Relaxed structures: amorphous Fe51P25Co14Ta10

A learned potential made each cell by melting and quenching, and DFT then relaxed it at 0 K.

A cell of the glass, with its volume free (Co14Fe50P24Ta10), relaxed in r2SCAN:
98
Lattice="10.5998 0 0 0 10.5998 0 0 0 10.5998" pbc="T T T"
Fe 5.115 7.048 0.533
Fe 0.988 7.334 0.57
P 8.685 10.081 0.594
Ta 0.821 10.307 0.581
P 10.576 2.32 0.66
Ta 1.476 4.459 0.749
Fe 4.456 4.632 0.731
Ta 7.736 2.023 0.82
P 2.949 8.26 0.887
Co 6.955 4.68 0.961
P 7.689 6.665 1.088
Fe 4.72 2.013 1.278
Co 2.175 2.069 1.35
Fe 9.651 5.399 1.3
Fe 6.444 10.298 1.377
Co 3.274 10.386 1.593
Fe 2.844 6.31 2.086
Ta 9.474 8.231 2.095
Fe 6.627 8.195 2.378
P 8.38 3.99 2.537
Fe 5.427 5.782 2.633
P 0.529 6.384 2.68
Co 1.438 8.782 2.73
Fe 10.488 2.928 2.76
Fe 3.531 4.018 2.756
Fe 4.249 8.154 2.824
Fe 5.926 3.456 2.888
P 6.266 1.231 3.039
Fe 8.227 10.429 2.968
Fe 1.323 0.534 3.234
Fe 7.98 6.167 3.28
P 1.952 2.722 3.53
Fe 3.949 1.593 3.659
Fe 8.067 2.32 3.781
P 3.324 9.971 3.801
P 9.848 1.159 3.948
Fe 1.508 4.893 4.028
Fe 5.748 9.736 4.078
P 3.806 6.15 4.217
Co 7.948 8.573 4.4
Fe 5.973 7.112 4.518
Fe 1.879 7.318 4.531
Fe 10.278 9.619 4.479
Co 9.984 7.035 4.591
Ta 9.567 4.531 4.782
Fe 6.755 4.66 4.868
Fe 4.392 4.128 4.998
Co 6.094 1.845 5.239
Co 1.907 9.689 5.391
Fe 4.008 8.116 5.578
P 7.999 6.58 5.717
Ta 1.019 1.712 5.762
Fe 4.33 10.53 5.817
Fe 8.783 0.819 5.943
P 4.035 2.109 5.958
P 7.849 2.993 5.973
P 1.189 4.274 6.208
Co 2.838 5.81 6.242
P 0.516 8.001 6.199
P 6.634 0.043 6.349
Fe 6.253 8.481 6.512
Fe 8.923 8.717 6.572
Fe 5.586 6.14 6.739
Fe 9.946 3.524 7.104
Co 2.9 3.336 7.209
Fe 5.585 3.743 7.27
P 2.823 9.144 7.28
Fe 7.835 4.857 7.354
Fe 9.97 6.119 7.38
Fe 2.809 0.793 7.47
Ta 0.417 10.024 7.656
Fe 5.352 1.457 7.821
P 9.807 1.489 7.813
Co 7.758 7.273 7.977
P 3.715 5.15 8.136
Fe 3.99 7.409 8.137
Fe 4.811 9.793 8.148
Fe 7.749 2.291 8.151
Fe 1.439 7.314 8.246
Co 1.385 4.785 8.443
Ta 7.672 10.177 8.57
P 5.972 7.985 8.965
Ta 1.352 2.137 9.094
Fe 5.73 5.543 9.203
Fe 9.723 3.644 9.497
P 7.485 3.967 9.546
Ta 9.852 8.313 9.536
Fe 2.378 9.33 9.514
Co 3.341 3.507 9.662
P 0.014 5.87 9.734
Co 8.399 5.895 9.742
Fe 5.598 2.946 9.85
Fe 9.586 0.94 9.881
P 5.895 0.764 9.962
Fe 3.55 0.937 9.952
Fe 2.942 6.209 10.03
Fe 7.485 8.371 10.469
Fe 4.777 9.362 10.553

A cell of the glass, with its volume free (Co14Fe52P26Ta10), relaxed in r2SCAN:
102
Lattice="10.7709 0 0 0 10.7709 0 0 0 10.7709" pbc="T T T"
Fe 5.061 9.617 0.222
Fe 4.778 6.801 0.396
P 6.26 0.651 0.583
Fe 3.505 3.13 0.741
Fe 8.761 7.685 0.692
P 9.159 5.444 0.948
P 6.556 8.016 0.879
Fe 1.532 10.017 0.995
P 9.922 2.241 1.242
P 2.872 6.331 1.323
Fe 3.796 0.511 1.518
Fe 7.876 3.66 1.614
Ta 0.406 6.699 1.749
Ta 9.893 10.267 1.667
Fe 3.337 8.687 1.808
Co 1.171 1.702 1.865
Fe 5.265 4.566 1.896
Fe 7.856 1.208 2.127
Fe 5.657 2.166 2.302
Fe 2.224 4.538 2.303
Co 6.854 6.364 2.257
P 9.36 8.029 2.874
Ta 7.249 9.385 2.86
Fe 3.358 2.457 3.092
Fe 4.162 6.764 3.115
Fe 8.886 5.34 3.186
P 0.372 4.811 3.506
Fe 0.642 8.884 3.485
Co 2.52 10.67 3.499
P 4.703 0.757 3.85
Ta 9.791 2.607 3.777
Co 7.189 3.356 3.815
P 3.867 4.651 3.92
Fe 4.696 9.368 3.9
P 9.137 0.035 3.974
P 1.378 1.77 4.047
P 2.703 8.428 4.081
Fe 5.995 5.406 4.312
P 5.944 7.606 4.296
Co 6.974 0.943 4.369
Co 1.975 6.283 4.366
Fe 10.372 6.829 4.589
Fe 8.047 7.284 4.574
Fe 5.064 2.845 4.833
Co 2.073 3.831 4.795
Fe 0.813 10.539 5.29
Fe 8.254 4.778 5.38
Fe 3.026 1.463 5.683
Co 6.548 9.1 5.745
Co 10.759 4.838 5.847
Fe 9.291 0.974 5.933
Fe 4.014 7.352 5.909
Fe 1.287 8.118 5.865
Fe 5.223 0.465 6.048
Fe 3.118 9.731 6.1
Fe 0.681 2.28 6.179
P 6.271 4.238 6.224
Ta 9.36 9.012 6.179
P 9.386 3.131 6.286
Fe 4.179 4.867 6.389
P 7.433 0.182 6.46
P 9.058 6.495 6.552
Fe 7.211 2.409 6.732
Fe 2.072 5.839 6.795
P 2.343 3.495 6.915
Ta 6.578 6.645 6.936
P 0.144 0.526 7.407
Fe 4.495 2.547 7.392
Fe 4.89 8.986 7.632
Co 0.095 6.889 7.676
Co 0.736 9.349 7.766
P 3.885 0.398 7.862
Co 8.581 4.681 7.943
P 7.333 9.063 7.865
Co 2.509 7.854 8.032
Co 0.482 4.179 8.141
Fe 9.848 2.262 8.366
Fe 5.873 4.177 8.427
Fe 1.862 1.869 8.48
Fe 4.369 6.213 8.512
Fe 9.118 10.401 8.535
Ta 6.391 0.579 8.714
Fe 8.671 7.454 8.711
P 7.605 2.875 8.944
Fe 3.096 4.045 8.963
P 1.631 5.926 9.18
Fe 6.264 7.979 9.428
Fe 2.568 10.127 9.475
P 3.995 8.263 9.627
Fe 4.3 1.448 9.908
Fe 10.237 5.931 9.862
Fe 0.077 0.664 10
Ta 10.649 8.654 9.995
Ta 7.163 5.688 10.195
Fe 9.295 3.654 10.254
P 4.778 4.688 10.367
Fe 8.461 1.321 10.493
Fe 2.086 7.696 10.602
Fe 7.915 9.763 10.602
P 2.178 1.365 10.732
Fe 6.194 2.856 10.738
Ta 1.07 3.752 10.738

A cell of the glass, with its volume free (Co14Fe50P24Ta10), relaxed in r2SCAN:
98
Lattice="10.631 0 0 0 10.631 0 0 0 10.631" pbc="T T T"
Co 7.929 1.304 0.144
P 9.014 9.923 0.275
P 2.742 3.738 0.363
P 0.162 7.454 0.503
Ta 6.405 9.351 0.475
Co 10.432 0.938 0.667
Fe 4.244 7.566 0.736
Co 6.664 6.521 0.814
P 1.82 0.063 0.855
Co 2 8.504 0.938
Fe 7.077 3.713 1.135
Fe 3.729 1.755 1.163
Fe 4.561 4.637 1.162
Fe 0.727 3.336 1.32
Ta 9.214 5.572 1.286
Ta 1.895 5.82 1.283
Fe 6.348 1.355 1.853
Fe 3.992 10.007 2.03
Fe 8.028 8.018 2.103
Fe 8.372 10.505 2.343
Ta 9.147 2.397 2.358
P 5.166 3.179 2.635
P 4.06 6.16 2.583
Fe 1.707 1.35 2.687
Fe 0.385 7.252 2.848
Fe 5.637 7.881 2.799
Co 2.769 3.548 2.896
Fe 1.15 9.601 2.906
Fe 6.277 5.548 2.99
P 6.144 10.117 3.036
P 8.225 4.504 3.279
Fe 0.015 4.795 3.323
Fe 2.932 8.053 3.266
P 9.646 8.955 3.569
Fe 4.622 1.238 3.724
Fe 6.919 2.823 3.943
Fe 10.252 0.453 4.025
Fe 2.073 5.923 3.959
P 0.382 2.698 4.056
P 2.88 10.531 4.123
Ta 8.856 6.67 4.365
Fe 7.514 9.13 4.4
P 8.286 1.27 4.698
Co 4.456 6.218 4.752
P 6.412 7.193 4.908
Fe 2.25 1.971 5.124
P 3.099 4.31 5.085
Ta 4.777 9.157 5.1
Fe 9.043 3.771 5.28
Fe 6.895 5.053 5.346
Fe 1.302 9.754 5.545
Fe 6.273 0.64 5.572
Ta 5.118 3.171 5.593
Fe 0.731 7.05 5.573
P 2.947 7.565 5.671
Fe 9.682 8.711 5.922
Ta 0.821 4.319 5.996
Fe 10.283 1.699 6.185
Fe 3.826 0.659 6.27
Fe 8.383 10.598 6.63
Fe 7.164 8.373 6.707
Fe 7.784 2.401 6.753
Fe 9.348 6.027 6.826
Fe 5.099 6.998 7.038
Fe 3.07 5.637 7.085
Fe 3.159 3.085 7.306
P 7.726 4.572 7.295
Co 1.712 0.733 7.532
P 10.588 10.056 7.465
Fe 2.669 9.019 7.554
Co 5.44 1.993 7.723
P 0.906 6.087 7.754
P 0.965 2.711 7.948
Co 5.608 4.689 7.86
Ta 5.448 9.816 7.971
Fe 9.721 3.868 8.078
Co 10.521 7.963 8.154
P 8.377 7.399 8.267
P 7.224 0.96 8.451
P 3.669 0.969 8.571
Ta 9.745 1.274 8.874
Fe 7.972 9.563 8.871
Co 1.723 4.404 9.142
P 4.141 8.062 9.132
Fe 7.302 3.112 9.207
Fe 6.265 7.239 9.157
Fe 8.005 5.424 9.441
Fe 3.9 5.766 9.427
Fe 4.325 3.198 9.496
Fe 1.995 7.262 9.466
Co 10.374 5.812 9.625
Fe 0.662 9.63 9.7
Fe 1.899 1.828 9.937
P 5.926 4.861 10.094
Fe 5.474 1.062 10.198
Fe 3.616 10.031 10.228
Co 8.821 7.781 10.367
Co 9.442 3.37 10.489

A cell of the glass, with its volume free (Co14Fe52P26Ta10), relaxed in r2SCAN:
102
Lattice="10.7389 0 0 0 10.7389 0 0 0 10.7389" pbc="T T T"
Fe 9.297 6.66 0.084
Fe 1.046 7.228 0.113
P 7.978 0.71 0.384
Co 3.585 6.049 0.361
Fe 9.36 4.116 0.628
Fe 6.903 7.282 0.566
Ta 5.566 1.923 0.66
Co 0.928 3.613 0.7
Fe 5.655 4.826 0.826
Fe 2.066 9.598 0.82
Ta 10.507 1.03 0.858
Fe 3.395 3.573 0.857
Fe 4.571 8.417 0.869
Co 6.44 10.027 0.93
Fe 2.634 1.24 1.166
P 7.385 3.779 1.463
P 4.336 10.506 1.55
P 2.042 5.165 1.711
Fe 0.029 8.699 1.901
P 5.186 6.696 1.996
P 8.653 7.782 2.028
Fe 2.485 7.382 2.186
Fe 8.297 1.937 2.267
P 10.377 3.228 2.448
Fe 8.459 10.134 2.41
Fe 7.53 5.778 2.533
Ta 10.384 5.859 2.539
P 4.239 2.559 2.688
P 1.131 0.209 2.771
Fe 4.079 4.871 2.772
Co 6.625 8.333 2.897
Fe 5.958 0.74 2.997
Fe 1.857 2.59 3.129
Co 6.224 3.401 3.208
Fe 4.367 8.933 3.307
Fe 3.408 0.619 3.625
Fe 10.181 1.374 3.622
Co 1.979 9.277 3.744
Fe 1.831 5.306 3.967
P 0.959 7.431 4.017
Fe 5.516 6.258 4.165
P 8.773 4.994 4.316
Co 7.987 0.639 4.401
Fe 7.925 7.021 4.611
Ta 10.124 9.52 4.614
Fe 3.291 7.279 4.811
P 7.57 9.314 4.802
P 6.345 2.102 4.975
Co 8.356 2.957 5.028
Ta 0.084 3.727 5.039
P 3.818 4.88 5.003
Fe 1.301 0.701 5.219
Fe 5.7 10.661 5.229
Fe 6.529 4.464 5.443
Co 10.463 6.404 5.446
Fe 5.622 8.232 5.447
Fe 3.525 9.669 5.543
Fe 2.448 3.22 5.709
P 9.724 1.233 5.817
P 3.508 1.217 5.908
Fe 1.393 8.455 6.197
Fe 1.958 5.939 6.304
Fe 8.802 8.124 6.527
Fe 4.821 3.105 6.632
Fe 8.767 5.395 6.687
P 6.763 6.684 6.71
Co 8.002 10.672 6.763
Fe 4.54 5.923 6.934
Co 6.891 2.061 7.258
Co 4.932 0.19 7.393
Fe 0.754 2.064 7.386
Fe 9.095 2.991 7.38
Ta 10.678 10.183 7.413
Co 2.438 10.576 7.4
Fe 3.612 8.149 7.462
Fe 0.406 4.618 7.587
Fe 6.153 8.857 7.654
P 2.623 4.151 7.753
Fe 6.689 4.682 7.829
Fe 3.109 1.984 8.125
Ta 10.539 7.168 8.182
P 8.527 9.348 8.424
Fe 2.391 6.181 8.749
P 5.292 1.847 8.849
Fe 7.833 7.193 8.75
Fe 1.657 8.847 8.853
Fe 9.032 4.949 9.015
Fe 9.239 0.859 9.065
Fe 6.785 0.153 9.191
Fe 5.19 6.804 9.179
Fe 10.486 2.887 9.428
Ta 4.507 4.188 9.365
Co 1.302 0.577 9.487
Ta 3.933 10.425 9.718
Ta 7.576 2.92 9.754
P 0.331 5.201 9.929
P 6.972 5.44 9.922
P 6.095 8.814 9.913
P 3.177 7.908 10.047
P 2.207 2.444 10.115
P 0.154 9.537 10.261
Fe 8.731 9.185 10.705
